Relaxed surfaces of Sc2LiO3 (Immm)

Miller indices refer to the conventional cell with roughly a = 3.1 Å, b = 4.3 Å, c = 9.2 Å. A slab's termination, or an adsorbate's site, needn't be the most stable one. Unless it was free, the lattice is the bulk crystal's, which may come from another functional.

A (103) slab (5 Li, 15 O and 10 Sc atoms), relaxed in r2SCAN:
30
Lattice="4.2863 0 0 -2.1432 6.5629 0 0 0 23.7188" pbc="T T F"
O 0 2.23 7.526
Sc 0 4.361 7.498
O 2.143 4.483 7.481
O 0 6.523 7.488
Sc 0 0.115 7.55
Li 2.143 2.157 7.575
O 0 0.054 9.638
O 0 4.393 9.627
Li 2.143 0.054 9.661
Sc 0 2.203 9.671
O 2.143 2.25 9.704
Sc 2.143 4.452 9.69
Sc 0 0.011 11.817
O 2.143 0.081 11.862
O 0 2.232 11.857
Sc 2.143 2.301 11.901
Li 0 4.438 11.859
O 2.143 4.438 11.859
O 0 0.063 14.015
Sc 2.143 0.11 14.048
Sc 2.143 4.423 14.029
Li 0 2.258 14.058
O 2.143 2.258 14.08
O 0 4.482 14.091
Li 0 0.155 16.144
O 2.143 0.082 16.192
Sc 2.143 2.198 16.169
O 0 2.353 16.23
O 2.143 4.393 16.238
Sc 0 4.514 16.221

A (010) slab (5 Li, 15 O and 10 Sc atoms), relaxed in r2SCAN:
30
Lattice="3.0827 0 0 0 9.3144 0 0 0 23.4727" pbc="T T F"
Li 0 0 7.388
O 1.541 1.672 7.502
Sc 0 3.13 7.482
O 1.541 4.657 7.5
Sc 0 6.184 7.482
O 1.541 7.642 7.502
O 0 0 9.601
Sc 1.541 1.493 9.595
O 0 3.077 9.573
Li 1.541 4.657 9.581
O 0 6.237 9.573
Sc 1.541 7.821 9.595
Li 0 0 11.736
O 1.541 1.593 11.736
Sc 0 3.163 11.736
O 1.541 4.657 11.736
Sc 0 6.151 11.736
O 1.541 7.722 11.736
O 0 0 13.872
Sc 1.541 1.493 13.878
O 0 3.077 13.899
Li 1.541 4.657 13.891
O 0 6.237 13.899
Sc 1.541 7.821 13.878
O 1.541 1.672 15.971
Sc 0 3.13 15.991
O 1.541 4.657 15.972
Sc 0 6.184 15.991
O 1.541 7.642 15.971
Li 0 0 16.085

A (031) slab (16 Li, 48 O and 32 Sc atoms), relaxed in r2SCAN:
96
Lattice="3.0827 0 0 0 28.27 0 0 0 26.1981" pbc="T T F"
Li 0 27.829 7.293
O 1.541 26.559 7.741
O 0 12.246 7.813
Sc 1.541 11.001 8.002
Sc 0 25.109 8.01
O 0 9.441 8.194
O 1.541 23.628 8.251
Sc 1.541 7.934 8.443
Sc 0 22.126 8.439
O 0 6.549 8.643
O 1.541 20.703 8.696
Li 1.541 4.868 8.783
Li 0 19.061 8.843
O 0 3.335 9.149
Sc 1.541 1.876 9.181
O 1.541 17.473 9.165
Sc 0 16.038 9.425
O 0 0.363 9.542
O 1.541 14.549 9.576
Sc 0 13.042 9.715
Sc 1.541 27.145 9.796
O 1.541 11.429 10.031
O 0 25.56 10.029
Li 0 9.825 10.279
Li 1.541 23.968 10.303
O 1.541 8.279 10.486
O 0 22.426 10.528
Sc 0 6.712 10.771
Sc 1.541 20.868 10.789
O 1.541 5.228 10.993
O 0 19.408 11.027
Sc 0 3.751 11.179
Sc 1.541 17.935 11.242
O 1.541 2.214 11.397
O 0 16.355 11.444
Li 0 0.691 11.623
Li 1.541 14.767 11.691
O 0 13.206 11.907
O 1.541 27.354 11.915
Sc 1.541 11.665 12.155
Sc 0 25.815 12.176
O 0 10.184 12.385
O 1.541 24.324 12.403
Sc 1.541 8.688 12.609
Sc 0 22.86 12.646
O 0 7.128 12.847
O 1.541 21.318 12.882
Li 1.541 5.557 13.076
Li 0 19.735 13.122
O 0 3.974 13.316
O 1.541 18.164 13.351
Sc 1.541 2.432 13.552
Sc 0 16.604 13.589
O 0 0.968 13.795
O 1.541 15.107 13.813
Sc 0 13.626 14.043
Sc 1.541 27.746 14.022
O 1.541 12.086 14.291
O 0 26.207 14.283
Li 0 10.524 14.507
Li 1.541 24.6 14.575
O 1.541 8.937 14.755
O 0 23.078 14.801
Sc 0 7.356 14.956
Sc 1.541 21.54 15.019
O 1.541 5.884 15.171
O 0 20.063 15.205
Sc 0 4.423 15.409
Sc 1.541 18.58 15.427
O 1.541 2.865 15.67
O 0 17.012 15.712
Li 0 1.323 15.895
Li 1.541 15.466 15.919
O 0 13.863 16.167
O 1.541 28.002 16.17
Sc 0 26.416 16.402
Sc 1.541 12.25 16.483
O 0 10.742 16.622
O 1.541 24.929 16.656
Sc 1.541 9.254 16.773
O 0 7.818 17.033
O 1.541 21.957 17.049
Sc 0 23.415 17.017
Li 1.541 6.23 17.355
Li 0 20.424 17.415
O 0 4.588 17.502
O 1.541 18.742 17.555
Sc 1.541 3.166 17.759
Sc 0 17.357 17.756
O 0 1.663 17.947
O 1.541 15.851 18.004
Sc 1.541 0.183 18.188
Sc 0 14.291 18.196
O 1.541 13.046 18.385
O 0 27.003 18.457
Li 1.541 25.732 18.905

A (105) slab (14 Li, 42 O and 28 Sc atoms), relaxed in r2SCAN:
84
Lattice="4.2863 0 0 0 18.0094 0 0 0 26.0606" pbc="T T F"
O 2.143 0.239 7.532
Li 0 0.284 7.51
Sc 0 11.128 7.943
Sc 2.143 2.177 8.019
O 0 2.285 7.954
O 2.143 11.368 8.011
O 2.143 4.253 8.504
Sc 0 4.345 8.628
O 0 13.235 8.566
Sc 2.143 13.327 8.637
O 0 6.348 9.093
Li 2.143 6.305 9.126
O 2.143 15.341 9.127
Li 0 15.206 9.2
Sc 2.143 17.391 9.337
Sc 0 8.378 9.389
O 0 17.506 9.532
O 2.143 8.438 9.708
O 2.143 1.558 10.035
O 0 10.589 10.047
Sc 2.143 10.562 10.034
Sc 0 1.661 10.128
O 0 3.767 10.615
Li 0 12.694 10.626
O 2.143 12.741 10.609
Li 2.143 3.808 10.672
Sc 0 5.857 11.186
O 2.143 5.854 11.237
Sc 2.143 14.846 11.211
O 0 14.878 11.228
O 2.143 16.978 11.56
O 0 7.985 11.688
Sc 0 17.021 11.714
Sc 2.143 7.993 11.783
Li 2.143 1.054 12.15
Li 0 10.057 12.081
O 0 1.086 12.202
O 2.143 10.084 12.215
Sc 0 3.18 12.684
Sc 2.143 12.163 12.702
O 2.143 3.226 12.758
O 0 12.247 12.766
O 0 5.32 13.302
O 2.143 14.308 13.295
Sc 2.143 5.366 13.377
Sc 0 14.392 13.359
O 0 16.47 13.846
Li 0 7.491 13.911
O 2.143 7.46 13.859
Li 2.143 16.497 13.98
Sc 0 0.552 14.278
Sc 2.143 9.534 14.346
O 2.143 0.56 14.372
O 0 9.577 14.5
O 0 2.691 14.824
Sc 0 11.708 14.85
O 2.143 11.677 14.833
Sc 2.143 2.688 14.875
Li 0 4.737 15.389
O 2.143 4.778 15.445
Li 2.143 13.861 15.435
O 0 13.814 15.452
Sc 2.143 6.884 15.932
O 0 6.987 16.026
Sc 0 15.993 16.026
O 2.143 15.966 16.014
O 0 0.107 16.353
O 2.143 9.049 16.529
Sc 2.143 0.168 16.671
Sc 0 9.163 16.724
Li 0 2.241 16.935
O 0 11.214 16.934
Li 2.143 11.349 16.861
O 2.143 2.197 16.968
Sc 2.143 4.201 17.432
Sc 0 13.228 17.424
O 2.143 13.32 17.495
O 0 4.292 17.556
Sc 0 6.368 18.042
O 0 15.186 18.05
O 2.143 6.261 18.107
Sc 2.143 15.427 18.118
O 0 8.306 18.529
Li 2.143 8.261 18.551

A (011) slab (4 Li, 12 O and 8 Sc atoms), relaxed in r2SCAN with the first 10 atoms held:
24
Lattice="3.0827 0 0 1.5414 5.1267 0 0 0 29.8134" pbc="T T F"
O 1.541 0.354 12.006
Sc 1.541 4.054 12.662
O 3.083 2.688 13.291
Sc 1.541 1.322 13.919
O 1.541 5.022 14.576
Li 3.083 3.584 15.238
O 1.541 2.145 15.9
Sc 3.083 0.719 16.556
O 3.083 4.48 17.185
Sc 1.541 3.114 17.813
Li 1.544 4.696 7.343
O 3.083 3.67 8.188
Sc 1.542 2.277 8.697
O 3.083 0.949 9.435
Sc 3.084 4.694 10.018
O 1.542 3.263 10.655
Li 3.086 1.822 11.316
O 3.083 1.707 18.476
Li 1.542 0.273 19.116
O 1.541 3.911 19.797
Sc 3.083 2.48 20.51
O 1.541 1.092 21.029
Sc 1.541 4.832 21.644
O 3.083 3.664 22.174

A (031) slab (8 Li, 24 O and 16 Sc atoms), relaxed in r2SCAN with the first 18 atoms held:
48
Lattice="3.0827 0 0 1.5414 14.135 0 0 0 25.958" pbc="T T F"
O 1.541 5.253 10.981
Sc 3.083 3.767 11.209
O 1.541 2.215 11.447
Li 3.083 0.65 11.687
O 3.083 13.22 11.927
Sc 1.541 11.668 12.165
O 3.083 10.182 12.393
Sc 1.541 8.695 12.621
O 3.083 7.143 12.859
Li 1.541 5.578 13.099
O 3.083 4.013 13.339
Sc 1.541 2.461 13.577
O 3.083 0.975 13.805
Sc 3.083 13.623 14.033
O 1.541 12.071 14.271
Li 3.083 10.507 14.511
O 1.541 8.942 14.751
Sc 3.083 7.39 14.989
Li 1.541 13.715 7.306
O 3.083 12.442 7.74
Sc 1.541 10.993 8.005
O 3.083 9.502 8.217
Sc 1.541 7.996 8.431
O 3.083 6.577 8.662
Li 1.541 4.914 8.801
Sc 1.541 1.89 9.235
O 3.083 3.336 9.183
O 3.083 0.369 9.565
Sc 3.083 13.018 9.799
O 1.541 11.424 10.025
Li 3.083 9.83 10.289
O 1.541 8.289 10.496
Sc 3.083 6.723 10.764
O 1.541 5.919 15.205
Sc 3.083 4.45 15.424
O 1.541 2.888 15.694
Li 3.083 1.336 15.916
O 3.083 13.864 16.159
Sc 1.541 12.262 16.467
O 3.083 10.759 16.615
Sc 1.541 9.281 16.785
O 3.083 7.843 17.061
Li 1.541 6.297 17.37
O 3.083 4.609 17.539
Sc 1.541 3.225 17.766
O 3.083 1.717 17.967
Sc 1.541 0.162 18.194
O 1.541 13.051 18.372

A (105) slab (7 Li, 21 O and 14 Sc atoms), relaxed in r2SCAN with the first 14 atoms held:
42
Lattice="4.2863 0 0 -2.1432 9.0047 0 0 0 25.5708" pbc="T T F"
Sc 0 0.548 11.129
O 2.143 0.589 11.197
O 0 2.679 11.675
Sc 2.143 2.72 11.743
Li 0 4.817 12.233
O 2.143 4.817 12.233
Sc 2.143 6.914 12.723
O 0 6.955 12.791
O 0 0.041 13.27
Sc 2.143 0.082 13.338
Li 0 2.179 13.828
O 2.143 2.179 13.828
Sc 2.143 4.276 14.317
O 0 4.317 14.385
Li 2.143 3.993 7.52
O 0 3.949 7.564
Sc 0 5.889 8.012
O 2.143 5.975 7.997
O 0 7.969 8.537
Sc 2.143 8.049 8.606
Li 2.143 0.949 9.144
O 0 1.069 9.083
Sc 0 3.12 9.375
O 2.143 3.221 9.576
O 0 5.296 10.058
Sc 2.143 5.377 10.155
Li 0 7.481 10.646
O 2.143 7.471 10.615
O 2.143 6.405 14.841
Sc 0 6.419 14.884
O 0 8.531 15.449
Li 2.143 8.563 15.446
O 0 1.68 16.026
Sc 2.143 1.687 16.006
O 2.143 3.813 16.369
Sc 0 3.885 16.685
Li 2.143 6.001 16.921
O 0 5.923 16.964
Sc 0 7.935 17.437
O 2.143 8.046 17.498
O 2.143 0.899 18.05
Sc 0 1.134 18.11

A (011) slab (8 Li, 24 O and 16 Sc atoms), relaxed in r2SCAN:
48
Lattice="3.0827 0 0 0 10.2533 0 0 0 30.4753" pbc="T T F"
Li 0 9.851 7.462
O 1.541 8.732 8.184
O 0 3.523 8.292
Sc 1.541 2.3 8.58
Sc 0 7.439 8.87
O 0 0.899 9.403
O 1.541 6.078 9.451
Sc 0 4.661 9.954
Sc 1.541 9.816 10.048
O 1.541 3.267 10.673
O 0 8.374 10.683
Li 0 1.862 11.261
Li 1.541 6.865 11.383
O 1.541 0.35 12.018
O 0 5.459 12.008
Sc 1.541 4.043 12.657
Sc 0 9.191 12.672
O 0 2.694 13.286
O 1.541 7.812 13.29
Sc 1.541 1.32 13.913
Sc 0 6.459 13.921
O 1.541 5.027 14.565
O 0 10.144 14.588
Li 0 3.57 15.235
Li 1.541 8.724 15.24
O 1.541 2.15 15.888
O 0 7.267 15.91
Sc 0 0.721 16.562
Sc 1.541 5.835 16.554
O 0 4.482 17.185
O 1.541 9.6 17.189
Sc 1.541 3.103 17.803
Sc 0 8.251 17.818
O 0 1.691 18.457
O 1.541 6.836 18.468
Li 0 5.43 19.092
Li 1.541 0.178 19.214
O 1.541 3.92 19.792
O 0 9.027 19.802
Sc 0 2.479 20.427
Sc 1.541 7.633 20.521
O 0 6.216 21.024
O 1.541 1.142 21.072
Sc 1.541 4.855 21.605
Sc 0 9.994 21.895
O 1.541 8.771 22.183
O 0 3.562 22.291
Li 1.541 2.443 23.014

A (107) slab (9 Li, 27 O and 18 Sc atoms), relaxed in r2SCAN:
54
Lattice="4.2863 0 0 -2.1432 11.7518 0 0 0 25.5772" pbc="T T F"
Sc 0 2.537 7.44
O 2.143 2.761 7.534
Li 0 9.536 7.952
O 2.143 9.462 7.996
O 0 4.519 8.372
Sc 2.143 4.603 8.449
Sc 2.143 11.375 8.507
O 0 11.381 8.824
O 2.143 6.502 9.244
Li 0 6.372 9.297
Sc 2.143 1.684 9.448
O 0 1.695 9.461
Sc 2.143 8.503 9.726
O 0 8.549 9.965
Li 0 3.696 10.334
O 2.143 3.733 10.312
O 2.143 10.564 10.674
Sc 0 10.606 10.799
O 0 5.735 11.24
Sc 2.143 5.717 11.223
Li 0 0.877 11.41
O 2.143 0.857 11.514
O 2.143 7.768 11.892
Sc 0 7.772 12.045
Sc 2.143 2.858 12.301
O 0 2.919 12.369
O 0 9.782 12.789
Li 2.143 9.782 12.789
O 2.143 4.894 13.208
Sc 0 4.956 13.277
Sc 2.143 0.041 13.532
O 0 0.046 13.685
O 0 6.956 14.063
Li 2.143 6.936 14.167
O 2.143 2.078 14.337
Sc 0 2.096 14.354
Sc 0 8.959 14.778
O 2.143 9 14.903
Li 2.143 4.117 15.243
O 0 4.08 15.265
O 0 11.016 15.612
Sc 2.143 11.062 15.852
Sc 0 6.129 16.13
O 2.143 6.118 16.116
O 0 1.311 16.333
Li 2.143 1.441 16.28
O 0 8.183 16.753
Sc 0 3.21 17.128
Sc 2.143 8.189 17.071
O 2.143 3.294 17.205
Li 0 10.029 17.625
O 2.143 10.103 17.581
O 0 5.052 18.043
Sc 2.143 5.276 18.137

A (110) slab (10 Li, 30 O and 20 Sc atoms), relaxed in r2SCAN:
60
Lattice="5.2798 0 0 0 9.3144 0 0 0 27.4135" pbc="T T F"
Sc 0.147 3.173 7.523
Sc 0.147 6.141 7.523
Li 2.583 4.657 7.741
Li 3.613 0 8.6
O 4.403 4.657 8.644
O 4.539 1.776 8.704
O 4.539 7.538 8.704
O 1.725 3.171 8.779
O 1.725 6.143 8.779
O 1.771 0 8.899
Sc 0.962 1.478 9.862
Sc 3.518 3.134 9.904
Sc 3.518 6.18 9.904
Sc 0.962 7.837 9.862
Li 0.904 4.657 9.994
O 0.086 0 11.242
O 5.244 3.059 11.218
O 2.622 4.657 11.243
O 5.244 6.255 11.218
O 2.587 1.712 11.263
O 2.587 7.602 11.263
Li 1.779 0 12.305
Sc 4.354 1.503 12.405
Li 4.313 4.657 12.438
Sc 4.354 7.811 12.405
Sc 1.686 3.174 12.478
Sc 1.686 6.14 12.478
O 3.428 0 13.643
O 0.752 1.634 13.728
O 3.448 3.024 13.685
O 3.448 6.291 13.685
O 0.752 7.681 13.728
O 0.772 4.657 13.77
Sc 2.514 1.483 14.936
Sc 2.514 7.831 14.936
Li 5.166 0 14.975
Sc 5.126 3.154 15.008
Sc 5.126 6.161 15.008
Li 2.421 4.657 15.108
O 1.578 0 16.171
O 4.235 1.598 16.195
O 1.613 2.945 16.151
O 4.114 4.657 16.172
O 1.613 6.369 16.151
O 4.235 7.717 16.195
Li 3.295 0 17.419
Sc 0.682 1.523 17.509
Sc 0.682 7.791 17.509
Sc 3.238 3.179 17.551
Sc 3.238 6.135 17.551
O 2.429 4.657 18.515
O 2.475 1.486 18.634
O 2.475 7.828 18.634
O 4.94 2.881 18.709
O 4.94 6.433 18.709
O 5.077 0 18.77
Li 0.587 4.657 18.813
Li 1.617 0 19.673
Sc 4.052 1.484 19.891
Sc 4.052 7.83 19.891

A (101) slab (5 Li, 15 O and 10 Sc atoms), relaxed in r2SCAN:
30
Lattice="4.2863 0 0 -2.1432 4.9056 0 0 0 28.588" pbc="T T F"
Sc 2.143 0.66 7.49
O 0 0.777 7.604
O 0 3.891 8.514
Li 2.143 3.949 8.602
O 2.143 1.867 9.227
Sc 0 1.969 9.323
O 0 0.03 10.435
Sc 0 4.858 10.432
O 0 2.94 11.33
Li 2.143 2.986 11.468
O 2.143 0.999 12.339
Sc 0 1.059 12.365
Sc 0 3.905 13.313
O 2.143 3.975 13.317
O 0 2 14.294
Li 2.143 2 14.294
O 2.143 0.025 15.271
Sc 0 0.094 15.275
Sc 0 2.941 16.223
O 2.143 3 16.249
Li 2.143 1.013 17.12
O 0 1.06 17.258
O 0 3.97 18.153
Sc 2.143 4.047 18.156
Sc 0 2.03 19.265
O 2.143 2.132 19.361
Li 2.143 0.051 19.986
O 0 0.109 20.074
O 0 3.223 20.984
Sc 2.143 3.339 21.098

A (114) slab (12 Li, 36 O and 24 Sc atoms), relaxed in r2SCAN:
72
Lattice="6.904 0 0 -1.4683 10.4569 0 0 0 25.1288" pbc="T T F"
Li -1.2 10.203 7.385
O 1.569 4.393 7.873
O 0.668 9.65 7.873
Sc 3.436 3.701 8.132
Sc 2.693 9.159 8.112
Sc 0.481 2.783 8.4
O 4.763 8.577 8.352
O 5.439 3.327 8.477
Sc -0.146 7.984 8.649
O 1.981 7.408 8.895
O 2.673 2.164 8.983
Li 4.921 1.574 9.255
Li 4.044 6.904 9.298
O 0.075 0.936 9.513
O -0.64 6.159 9.533
Sc 1.417 5.52 9.623
Sc 2.142 0.325 9.684
O 3.483 4.92 9.887
O 2.722 10.152 9.933
Sc 5.503 4.331 10.289
Sc 4.744 9.544 10.285
O 0.63 3.673 10.512
O -0.075 8.895 10.535
Li 2.717 3.034 10.879
Li 2.014 8.252 10.86
O 4.899 2.455 11.195
O 4.143 7.681 11.165
Sc 0.072 1.841 11.466
Sc -0.67 7.055 11.513
O 2.1 1.187 11.704
O 1.379 6.401 11.661
Sc 4.162 0.582 11.946
Sc 3.413 5.821 11.979
O 5.512 5.205 12.291
O 4.801 10.449 12.303
Li 0.734 4.566 12.545
Li -0.049 9.828 12.583
O 2.789 3.945 12.825
O 2.078 9.189 12.837
Sc 4.176 8.574 13.15
Sc 4.896 3.355 13.182
O 0.053 2.75 13.425
O -0.693 7.994 13.467
Sc 1.356 7.339 13.616
Sc 2.082 2.097 13.663
O 4.159 1.482 13.934
O 3.447 6.713 13.964
Li 6.34 0.903 14.25
Li 5.575 6.142 14.269
O 1.524 0.264 14.617
O 0.761 5.5 14.594
Sc 2.845 4.851 14.844
Sc 2.087 10.064 14.84
O 4.868 4.243 15.196
O 4.106 9.475 15.241
Sc 0.012 3.613 15.445
Sc -0.731 8.875 15.506
O 2.079 3.002 15.616
O 1.325 8.235 15.596
Li 3.546 7.49 15.831
Li 4.136 2.363 15.874
O 6.384 1.773 16.145
O 5.609 6.987 16.234
Sc 0.832 6.411 16.48
O 3.619 0.61 16.652
Sc 1.673 1.155 16.729
O 2.827 5.818 16.777
Sc 5.622 0.236 16.996
Sc 4.896 5.236 17.017
O 0.017 4.745 17.256
O -0.883 10.002 17.255
Li 1.885 4.191 17.744
